Relaxed crystal structures

Mn(N2H4)(SO4) (Pccn), relaxed in r2SCAN:
{"group": "Pccn", "cell": {"a": 6.387, "b": 7.873, "c": 9.046}, "sites": [["Mn", "4a", 0, 0, 0], ["N", "8e", 0.2328, 0.6582, 0.0784], ["H", "8e", 0.1062, 0.6394, 0.0118], ["H", "8e", 0.1865, 0.6254, 0.1823], ["S", "4c", 0.25, 0.25, 0.2405], ["O", "8e", 0.0636, 0.2183, 0.1462], ["O", "8e", 0.2127, 0.0984, 0.8334]]}

NaMn2NS (P4mm), relaxed in r2SCAN:
{"group": "P4mm", "cell": {"a": 3.851, "c": 5.721}, "sites": [["Mn", "2c", 0.5, 0, 0], ["S", "1b", 0.5, 0.5, 0.2842], ["Na", "1a", 0, 0, 0.4885], ["N", "1a", 0, 0, 0.9006]]}

Na2Li2Mn2P2S (I4mm), relaxed in r2SCAN:
{"group": "I4mm", "cell": {"a": 4.047, "c": 19.263}, "sites": [["Mn", "4b", 0, 0.5, 0], ["P", "2a", 0, 0, 0.9274], ["P", "2a", 0, 0, 0.5715], ["Li", "4b", 0, 0.5, 0.153], ["S", "2a", 0, 0, 0.2269], ["Na", "2a", 0, 0, 0.7722], ["Na", "2a", 0, 0, 0.3718]]}

Li6Mn2ON2S (P4mm), relaxed in r2SCAN:
{"group": "P4mm", "cell": {"a": 3.539, "c": 10.294}, "sites": [["Mn", "2c", 0.5, 0, 0], ["N", "1b", 0.5, 0.5, 0.1125], ["Li", "2c", 0.5, 0, 0.2418], ["O", "1a", 0, 0, 0.3525], ["Li", "2c", 0.5, 0, 0.465], ["S", "1b", 0.5, 0.5, 0.611], ["Li", "2c", 0.5, 0, 0.7571], ["N", "1a", 0, 0, 0.8882]]}

NaLi2Mn4N3S (P4mm), relaxed in r2SCAN:
{"group": "P4mm", "cell": {"a": 3.734, "c": 10.814}, "sites": [["N", "1a", 0, 0, 0], ["Mn", "2c", 0.5, 0, 0.2073], ["N", "1b", 0.5, 0.5, 0.2963], ["Li", "2c", 0.5, 0, 0.4448], ["S", "1a", 0, 0, 0.573], ["Na", "1b", 0.5, 0.5, 0.6815], ["N", "1b", 0.5, 0.5, 0.9094], ["Mn", "2c", 0.5, 0, 0.959]]}

Li4Mn4CN2S (P4/mmm), relaxed in r2SCAN:
{"group": "P4/mmm", "cell": {"a": 3.614, "c": 10.534}, "sites": [["Li", "4i", 0, 0.5, 0.3583], ["Mn", "4i", 0, 0.5, 0.1213], ["C", "1a", 0, 0, 0], ["N", "2h", 0.5, 0.5, 0.2279], ["S", "1b", 0, 0, 0.5]]}

Li6Mn2ON2S (P4bm), relaxed in r2SCAN:
{"group": "P4bm", "cell": {"a": 5.063, "c": 10.287}, "sites": [["Li", "4c", 0.1919, 0.6919, 0], ["Li", "4c", 0.3004, 0.8004, 0.2857], ["Li", "4c", 0.2707, 0.7707, 0.7726], ["Mn", "4c", 0.247, 0.747, 0.5305], ["O", "2b", 0.5, 0, 0.8781], ["N", "2a", 0, 0, 0.6414], ["N", "2b", 0.5, 0, 0.422], ["S", "2a", 0, 0, 0.1412]]}

Li6Mn2ON2S (Pc), relaxed in r2SCAN:
{"group": "Pc", "cell": {"a": 10.287, "b": 5.149, "c": 5.167, "beta": 88.97}, "sites": [["Li", "2a", 0, 0.4092, 0.192], ["Li", "2a", -0.0171, 0.0465, 0.8103], ["Li", "2a", 0.2536, 0.5968, 0.3739], ["Li", "2a", 0.295, 0.958, 0.7347], ["Li", "2a", 0.7301, 0.5967, 0.5887], ["Li", "2a", 0.7811, 0.92, 0.9035], ["Mn", "2a", 0.4942, 0.5022, 0.1928], ["Mn", "2a", 0.5389, 0.0032, 0.6895], ["O", "2a", 0.8756, 0.8202, 0.5878], ["N", "2a", 0.6163, 0.7148, -0.065], ["N", "2a", 0.4154, 0.7831, 0.4504], ["S", "2a", 0.1333, 0.7507, 0.0234]]}

Li5MgMn2N3S (Pc), relaxed in r2SCAN:
{"group": "Pc", "cell": {"a": 10.417, "b": 5.133, "c": 5.205, "beta": 88.1}, "sites": [["Li", "2a", 0.01, 0.4282, 0.19], ["Li", "2a", 0.9936, 0.0395, 0.8154], ["Li", "2a", 0.3048, 0.5403, 0.2785], ["Li", "2a", 0.2563, 0.8933, 0.6299], ["Li", "2a", 0.7967, 0.4543, 0.406], ["Mg", "2a", 0.7568, 0.0274, 0.8034], ["Mn", "2a", 0.5468, 0.4979, 0.2902], ["Mn", "2a", 0.4957, -0.0009, 0.8004], ["N", "2a", 0.8661, 0.7769, 0.5705], ["N", "2a", 0.6265, 0.7838, 0.0415], ["N", "2a", 0.4248, 0.7173, 0.5489], ["S", "2a", 0.1481, 0.7426, 0.0073]]}

Li4Mn4CN2S (Pnc2), relaxed in r2SCAN:
{"group": "Pnc2", "cell": {"a": 10.93, "b": 4.539, "c": 5.81}, "sites": [["S", "2a", 0, 0, 0], ["C", "2b", 0.5, 0, -0.0761], ["Li", "4c", 0.1885, 0.753, 0.4009], ["Li", "4c", 0.1091, 0.1717, 0.6917], ["N", "4c", 0.2734, 1.0118, 0.645], ["Mn", "4c", 0.4176, 0.7387, 0.1671], ["Mn", "4c", 0.3491, 0.2509, 0.9011]]}

Li5BeMn2N3S (Pc), relaxed in r2SCAN:
{"group": "Pc", "cell": {"a": 9.997, "b": 5.133, "c": 5.122, "beta": 90.13}, "sites": [["Li", "2a", 0.005, 0.3876, 0.18], ["Li", "2a", 0.9901, 0.0573, 0.8108], ["Li", "2a", 0.2725, 0.5885, 0.3714], ["Li", "2a", 0.3062, 0.9576, 0.7419], ["Li", "2a", 0.7596, 0.604, 0.37], ["Be", "2a", 0.7905, 0.9072, 0.8936], ["Mn", "2a", 0.5245, 0.4979, 0.216], ["Mn", "2a", 0.5572, -0.0012, 0.7117], ["N", "2a", 0.8573, 0.8612, 0.5939], ["N", "2a", 0.6486, 0.7261, -0.024], ["N", "2a", 0.4353, 0.7765, 0.4701], ["S", "2a", 0.1452, 0.7468, 0.026]]}

Li6Mn2ON2S (Pc), relaxed in PBE0:
{"group": "Pc", "cell": {"a": 10.269, "b": 5.194, "c": 5.228, "beta": 88.96}, "sites": [["Li", "2a", 0, 0.4015, 0.192], ["Li", "2a", -0.0204, 0.0482, 0.8162], ["Li", "2a", 0.2493, 0.5996, 0.3808], ["Li", "2a", 0.2905, 0.9601, 0.7389], ["Li", "2a", 0.7308, 0.5932, 0.6081], ["Li", "2a", 0.7802, 0.9194, 0.9112], ["Mn", "2a", 0.4927, 0.5021, 0.2026], ["Mn", "2a", 0.5352, 0.0028, 0.6988], ["O", "2a", 0.8736, 0.8228, 0.5953], ["N", "2a", 0.6168, 0.7162, -0.0552], ["N", "2a", 0.4102, 0.7819, 0.4595], ["S", "2a", 0.1299, 0.7487, 0.0295]]}

Li6Mn2ON2S (Pc), relaxed in r2SCAN:
{"group": "Pc", "cell": {"a": 9.978, "b": 5.423, "c": 5.135, "beta": 92.95}, "sites": [["Li", "2a", 0, 0.0475, 0.5], ["Li", "2a", 0.4746, 0.3798, 0.1063], ["Li", "2a", 0.4952, 0.1064, 0.6129], ["Li", "2a", 0.6993, 0.0433, 0.0252], ["Li", "2a", 0.7269, 0.3851, 0.3899], ["Li", "2a", 0.9987, 0.4157, 0.1129], ["Mn", "2a", 0.2248, 0.1381, 0.8999], ["Mn", "2a", 0.2647, 0.3554, 0.4267], ["O", "2a", 0.5922, 0.1664, 0.2927], ["N", "2a", 0.1291, 0.1586, 0.2303], ["N", "2a", 0.3626, 0.3544, 0.7675], ["S", "2a", 0.8522, 0.2644, 0.7692]]}

Li6Mn2ON2S (R3m), relaxed in r2SCAN:
{"group": "R3m", "cell": {"a": 3.602, "c": 34.549}, "sites": [["N", "3a", 0, 0, 0], ["N", "3a", 0, 0, 0.7433], ["O", "3a", 0, 0, 0.4889], ["S", "3a", 0, 0, 0.2411], ["Mn", "3a", 0, 0, 0.0588], ["Mn", "3a", 0, 0, 0.6846], ["Li", "3a", 0, 0, 0.8032], ["Li", "3a", 0, 0, 0.4349], ["Li", "3a", 0, 0, 0.5456], ["Li", "3a", 0, 0, 0.1713], ["Li", "3a", 0, 0, 0.3095], ["Li", "3a", 0, 0, 0.9365]]}

Li6Mn2ON2S (P-1), relaxed in r2SCAN:
{"group": "P-1", "cell": {"a": 4.782, "b": 5.383, "c": 11.131, "alpha": 102.54, "beta": 95.85, "gamma": 91.94}, "sites": [["Li", "2i", 0.0143, 0.2894, 0.4932], ["Li", "2i", 0.1175, 0.4469, 0.7163], ["Li", "2i", 0.2131, 0.1377, 0.1823], ["Li", "2i", 0.3147, 0.8975, 0.6958], ["Li", "2i", 0.3332, 0.6667, 0.1829], ["Li", "2i", 0.4864, 0.693, 0.4786], ["Mn", "2i", 0.1975, 0.334, 0.9643], ["Mn", "2i", 0.2941, 0.8376, 0.9606], ["O", "2i", 0.2707, 0.5602, 0.5917], ["N", "2i", 0.0075, 0.5932, 0.8857], ["N", "2i", 0.4525, 0.0804, 0.8871], ["S", "2i", 0.1931, 0.9415, 0.3592]]}
